Relaxed structures from a DFT study of gaseous HfCl(OMe)2; name: chlorodimethoxohafnium

They can include metastable forms and fragments. An ion may have rearranged or come apart. Learned potentials proposed many of the starting structures.

The neutral form of HfCl(OMe)2 (2 C, 1 Cl, 6 H, 1 Hf and 2 O atoms, doublet), relaxed in ωB97X-D3(BJ):
12
pbc="F F F"
Hf -0.682 -0.963 0.372
Cl -2.003 -2.802 1.087
C 0.163 -0.534 -2.797
O -0.217 -0.757 -1.468
H 0.832 0.329 -2.864
H 0.681 -1.413 -3.192
H -0.721 -0.343 -3.413
C 0.408 1.335 2.487
O -0.073 0.339 1.628
H -0.427 1.842 2.98
H 0.988 2.075 1.927
H 1.051 0.891 3.253

The cation of HfCl(OMe)2 (2 C, 1 Cl, 6 H, 1 Hf and 2 O atoms, charge +1, singlet), relaxed in ωB97X-D3(BJ):
12
pbc="F F F"
Hf -0.861 0.271 1.186
Cl -3.151 0.336 0.962
C 0.313 -2.632 0.244
O -0.179 -1.407 0.793
H 1.066 -2.408 -0.511
H -0.521 -3.175 -0.2
H 0.752 -3.218 1.051
C 0.547 2.491 -0.758
O -0.036 1.61 0.205
H -0.244 2.885 -1.395
H 1.276 1.94 -1.352
H 1.037 3.306 -0.225

The anion of HfCl(OMe)2 (2 C, 1 Cl, 6 H, 1 Hf and 2 O atoms, charge -1, singlet), relaxed in ωB97X-D3(BJ):
12
pbc="F F F"
Hf -0.839 -0.878 0.355
Cl -2.476 -2.56 1.006
C 0.22 -0.574 -2.766
O -0.282 -0.788 -1.496
H 0.271 0.5 -2.997
H 1.233 -0.991 -2.863
H -0.416 -1.05 -3.525
C 0.476 1.296 2.48
O -0.119 0.345 1.672
H -0.105 1.446 3.401
H 0.546 2.265 1.966
H 1.491 0.989 2.766
